Relaxed structures: P-6m2 WC(10-11) on C2/m TaSb2(001)

7 cells of WC(10-11) on 4 of TaSb2(001), with [10-1-2] along [010]; the film is strained by +0.8% and −3.1% in the plane and +0.6% along its normal. The learned potential PET-MAD placed the film on the substrate, for up to three pairs of terminations. DFT then relaxed up to 6 Å on each side of the interface, with the rest of the substrate held and the rest of the film rigid, and the same atoms of each slab alone.

The interface (49 C, 32 Sb, 16 Ta and 49 W atoms), relaxed in r2SCAN+rVV10:
146
Lattice="7.3437 0 0 3.6719 10.2447 0 0 0 40.32" pbc="T T F"
Sb 1.837 0.469 7.031
Sb 5.509 0.469 7.031
Sb 3.673 5.591 7.031
Sb 7.345 5.591 7.031
Sb 3.672 2.632 7.69
Sb 7.344 2.632 7.69
Sb 5.508 7.755 7.69
Sb 9.18 7.755 7.69
Ta 1.838 1.653 9.708
Ta 5.509 1.653 9.708
Ta 3.674 6.775 9.708
Ta 7.345 6.775 9.708
Sb 1.838 4.572 10.222
Sb 5.51 4.572 10.222
Sb 3.674 9.694 10.222
Sb 7.346 9.694 10.222
Sb 3.672 2.345 11.857
Sb 7.344 2.345 11.857
Sb 5.508 7.468 11.857
Sb 9.18 7.468 11.857
Ta 1.836 0.152 12.417
Ta 5.508 0.152 12.417
Ta 3.672 5.275 12.417
Ta 7.344 5.275 12.417
Sb 1.836 4.383 14.4
Sb 5.508 4.383 14.4
Sb 3.672 9.506 14.4
Sb 7.344 9.506 14.4
Sb 1.836 1.639 14.899
Sb 5.508 1.639 14.899
Sb 3.672 6.762 14.899
Sb 7.344 6.762 14.899
Ta 7.267 0.718 16.862
Ta 3.59 0.751 16.923
Ta 5.582 5.867 16.878
Ta 9.253 5.863 16.896
Sb 3.792 3.706 17.308
Sb 9.098 8.858 17.321
Sb 7.451 3.662 17.456
Sb 5.442 8.765 17.466
Sb 3.747 6.612 18.942
Sb 1.575 1.279 19.001
Sb 5.257 1.539 19.132
Sb 7.698 6.503 19.228
Ta 2.199 4.001 19.614
Ta 5.707 4.589 19.564
Ta 10.585 9.392 19.665
Ta 6.91 9.408 19.976
W 1.077 2.026 21.633
W 4.751 3.34 21.634
W 4.713 6.441 21.571
W 8.486 7.894 21.622
W 4.847 0.552 21.666
W 8.374 5.026 21.652
W 4.79 9.366 21.747
C 2.618 3.512 21.812
C 6.239 4.923 21.821
C 6.349 7.949 21.826
C 2.711 0.508 21.853
C 10.028 9.342 21.912
C 6.386 2.02 22.042
C 2.661 6.41 22.011
W 6.845 0.568 23.539
W 3.153 2.008 23.476
W 6.816 3.483 23.5
W 3.147 4.954 23.477
W 6.808 6.432 23.454
W 3.161 7.87 23.509
W 6.855 9.335 23.508
C 4.724 0.558 23.847
C 1.053 2.029 23.822
C 4.706 3.487 23.824
C 8.379 4.953 23.837
C 4.716 6.408 23.801
C 8.394 7.872 23.824
C 4.751 9.335 23.876
W 1.56 0.558 25.412
W 5.218 2.026 25.403
W 1.551 3.49 25.398
W 5.218 4.952 25.392
W 8.883 6.413 25.399
W 5.224 7.873 25.408
W 8.896 9.338 25.412
C 6.786 0.563 25.728
C 3.11 2.026 25.707
C 6.779 3.487 25.713
C 3.106 4.955 25.704
C 6.778 6.412 25.701
C 3.111 7.87 25.717
C 6.782 9.337 25.723
W 3.612 0.559 27.291
W 7.284 2.023 27.291
W 3.612 3.486 27.291
W 7.284 4.95 27.291
W 3.612 6.413 27.291
W 7.284 7.877 27.291
W 3.612 9.341 27.291
C 1.501 0.56 27.611
C 5.173 2.023 27.611
C 1.501 3.487 27.611
C 5.173 4.951 27.611
C 8.845 6.414 27.611
C 5.173 7.878 27.611
C 8.845 9.341 27.611
W 5.678 0.56 29.192
W 2.006 2.024 29.192
W 5.678 3.487 29.192
W 2.006 4.951 29.192
W 5.678 6.414 29.192
W 9.35 7.878 29.192
W 5.678 9.341 29.192
C 3.566 0.559 29.505
C 7.238 2.023 29.505
C 3.566 3.486 29.505
C 7.238 4.95 29.505
C 3.566 6.413 29.505
C 7.238 7.877 29.505
C 3.566 9.34 29.505
W 0.398 0.561 31.107
W 4.07 2.025 31.107
W 7.742 3.488 31.107
W 4.07 4.952 31.107
W 7.742 6.415 31.107
W 4.07 7.879 31.107
W 7.742 9.342 31.107
C 5.639 0.56 31.407
C 1.967 2.023 31.407
C 5.639 3.487 31.407
C 1.967 4.95 31.407
C 5.639 6.414 31.407
C 9.311 7.878 31.407
C 5.639 9.341 31.407
W 2.498 0.563 32.981
W 6.17 2.027 32.981
W 2.498 3.49 32.981
W 6.17 4.954 32.981
W 2.498 6.417 32.981
W 6.17 7.881 32.981
W 9.842 9.345 32.981
C 0.328 0.562 33.272
C 4 2.025 33.272
C 7.672 3.489 33.272
C 4 4.952 33.272
C 7.672 6.416 33.272
C 4 7.879 33.272
C 7.672 9.343 33.272

The strained slab of P-6m2 WC(10-11) alone (49 C and 49 W atoms), relaxed in r2SCAN+rVV10:
98
Lattice="7.3437 0 0 3.6719 10.2447 0 0 0 25.6" pbc="T T F"
W 4.782 0.438 7.006
W 1.11 1.901 7.006
W 4.782 3.365 7.006
W 8.454 4.829 7.006
W 4.782 6.292 7.006
W 8.454 7.755 7.006
W 4.782 9.219 7.006
C 2.671 0.431 7.251
C 6.343 1.895 7.251
C 2.671 3.358 7.251
C 6.343 4.822 7.251
C 2.671 6.285 7.251
C 6.343 7.749 7.251
C 10.015 9.213 7.251
W 6.841 0.435 8.835
W 3.17 1.898 8.835
W 6.841 3.362 8.835
W 3.17 4.825 8.835
W 6.841 6.289 8.835
W 3.17 7.752 8.835
W 6.841 9.216 8.835
C 4.734 0.435 9.123
C 1.062 1.899 9.123
C 4.734 3.362 9.123
C 8.406 4.826 9.123
C 4.734 6.29 9.123
C 8.406 7.753 9.123
C 4.734 9.217 9.123
W 1.565 0.434 10.723
W 5.236 1.898 10.723
W 1.565 3.361 10.723
W 5.236 4.825 10.723
W 8.908 6.288 10.723
W 5.236 7.752 10.723
W 8.908 9.215 10.723
C 6.795 0.435 11.036
C 3.123 1.898 11.036
C 6.795 3.362 11.036
C 3.123 4.825 11.036
C 6.795 6.289 11.036
C 3.123 7.752 11.036
C 6.795 9.216 11.036
W 3.628 0.434 12.613
W 7.3 1.897 12.613
W 3.628 3.361 12.613
W 7.3 4.825 12.613
W 3.628 6.288 12.613
W 7.3 7.752 12.613
W 3.628 9.215 12.613
C 1.517 0.435 12.934
C 5.188 1.898 12.934
C 1.517 3.362 12.934
C 5.188 4.825 12.934
C 8.86 6.289 12.934
C 5.188 7.752 12.934
C 8.86 9.216 12.934
W 5.694 0.435 14.515
W 2.022 1.898 14.515
W 5.694 3.362 14.515
W 2.022 4.825 14.515
W 5.694 6.289 14.515
W 9.365 7.752 14.515
W 5.694 9.216 14.515
C 3.582 0.434 14.827
C 7.254 1.897 14.827
C 3.582 3.361 14.827
C 7.254 4.824 14.827
C 3.582 6.288 14.827
C 7.254 7.752 14.827
C 3.582 9.215 14.827
W 0.414 0.436 16.43
W 4.086 1.899 16.43
W 7.758 3.363 16.43
W 4.086 4.826 16.43
W 7.758 6.29 16.43
W 4.086 7.753 16.43
W 7.758 9.217 16.43
C 5.654 0.434 16.73
C 1.983 1.898 16.73
C 5.654 3.362 16.73
C 1.983 4.825 16.73
C 5.654 6.289 16.73
C 9.326 7.752 16.73
C 5.654 9.216 16.73
W 2.514 0.438 18.304
W 6.186 1.901 18.304
W 2.514 3.365 18.304
W 6.186 4.829 18.304
W 2.514 6.292 18.304
W 6.186 7.756 18.304
W 9.858 9.219 18.304
C 0.344 0.436 18.594
C 4.016 1.9 18.594
C 7.687 3.364 18.594
C 4.016 4.827 18.594
C 7.687 6.29 18.594
C 4.016 7.754 18.594
C 7.687 9.218 18.594
